Relaxed surfaces of Y2Se (Cmcm)

Miller indices refer to the conventional cell with roughly a = 3.9 Å, b = 14.9 Å, c = 5.8 Å. A slab's termination, or an adsorbate's site, needn't be the most stable one. Unless it was free, the lattice is the bulk crystal's, which may come from another functional.

A (001) slab (4 Se and 8 Y atoms), relaxed in RPBE:
12
Lattice="3.9169 0 0 -1.9584 7.4961 0 0 0 24.112" pbc="T T F"
Se 1.958 3.005 7.383
Y 0 0.908 7.712
Y 0 5.092 7.906
Y 1.958 2.438 10.448
Y 1.958 6.705 10.567
Se 0 4.588 10.696
Se 1.958 2.908 13.416
Y 0 0.791 13.545
Y 0 5.058 13.664
Y 1.958 2.404 16.206
Y 1.958 6.588 16.4
Se 0 4.491 16.729

A (001) slab with H added as an adsorbate (1 H, 8 Se and 16 Y atoms), relaxed in RPBE with the first 12 atoms held:
25
Lattice="1.9584 7.4961 0 -7.8338 0 0 0 0 24.112" pbc="T T F"
Se -5.875 3.005 6.133
Se -1.958 3.005 6.133
Y -3.917 0.908 6.462
Y 0 0.908 6.462
Y -3.917 5.092 6.656
Y 0 5.092 6.656
Y -5.875 2.438 9.198
Y -1.958 2.438 9.198
Y -5.875 6.705 9.317
Y -1.958 6.705 9.317
Se -3.917 4.588 9.446
Se 0 4.588 9.446
Se -5.875 2.958 12.169
Se -1.958 2.955 12.214
Y -3.915 0.83 12.274
Y 0.002 0.834 12.275
Y -3.922 5.118 12.41
Y -0.001 5.122 12.411
Y -5.861 2.473 14.945
Y -1.968 2.31 15.007
Y -5.959 6.664 15.188
Y -1.889 6.678 15.191
Se -0.024 4.488 15.464
Se -3.901 4.568 15.452
H -1.96 0.298 16.005

A (001) slab with H added as an adsorbate (1 H, 8 Se and 16 Y atoms), relaxed in RPBE with the first 12 atoms held:
25
Lattice="1.9584 7.4961 0 -7.8338 0 0 0 0 24.112" pbc="T T F"
Se -5.875 3.005 6.133
Se -1.958 3.005 6.133
Y -3.917 0.908 6.462
Y 0 0.908 6.462
Y -3.917 5.092 6.656
Y 0 5.092 6.656
Y -5.875 2.438 9.198
Y -1.958 2.438 9.198
Y -5.875 6.705 9.317
Y -1.958 6.705 9.317
Se -3.917 4.588 9.446
Se 0 4.588 9.446
Y -3.913 0.866 12.176
Se -5.891 2.953 12.199
Se -1.946 2.963 12.21
Y -0.003 0.821 12.333
Y -3.935 5.115 12.396
Y 0.009 5.109 12.402
Y -5.788 2.412 15.007
Y -2.047 2.386 15.014
Y -1.944 6.751 15.115
Y -5.912 6.575 15.194
Se -0.035 4.502 15.454
Se -3.89 4.587 15.453
H -3.933 1.326 15.928

A (001) slab with OH added as an adsorbate (1 H, 1 O, 8 Se and 16 Y atoms), relaxed in RPBE with the first 12 atoms held:
26
Lattice="1.9584 7.4961 0 -7.8338 0 0 0 0 24.112" pbc="T T F"
Se -5.875 3.005 6.133
Se -1.958 3.005 6.133
Y -3.917 0.908 6.462
Y 0 0.908 6.462
Y -3.917 5.092 6.656
Y 0 5.092 6.656
Y -5.875 2.438 9.198
Y -1.958 2.438 9.198
Y -5.875 6.705 9.317
Y -1.958 6.705 9.317
Se -3.917 4.588 9.446
Se 0 4.588 9.446
Se -5.877 2.959 12.162
Se -1.955 2.962 12.207
Y -3.909 0.827 12.28
Y -0.003 0.828 12.278
Y -3.921 5.112 12.398
Y 0 5.135 12.41
Y -5.86 2.452 14.924
Y -1.968 2.323 15.001
Y -5.936 6.685 15.216
Y -1.905 6.691 15.219
Se -0.016 4.472 15.448
Se -3.904 4.567 15.448
O -1.96 0.359 16.26
H -1.962 0.404 17.234

A (001) slab with OH added as an adsorbate (1 H, 1 O, 8 Se and 16 Y atoms), relaxed in RPBE with the first 12 atoms held:
26
Lattice="1.9584 7.4961 0 -7.8338 0 0 0 0 24.112" pbc="T T F"
Se -5.875 3.005 6.133
Se -1.958 3.005 6.133
Y -3.917 0.908 6.462
Y 0 0.908 6.462
Y -3.917 5.092 6.656
Y 0 5.092 6.656
Y -5.875 2.438 9.198
Y -1.958 2.438 9.198
Y -5.875 6.705 9.317
Y -1.958 6.705 9.317
Se -3.917 4.588 9.446
Se 0 4.588 9.446
Y 0.001 0.858 12.205
Se -1.974 2.945 12.206
Se -5.866 2.958 12.225
Y -3.925 0.824 12.312
Y -3.908 5.095 12.372
Y -0.019 5.111 12.38
Y -5.983 2.354 15.029
Y -1.838 2.382 15.017
Y -2.019 6.547 15.127
Y -5.827 6.723 15.137
Se -3.944 4.456 15.438
Se 0.031 4.604 15.445
O -0.084 1.255 16.283
H -0.076 1.279 17.259
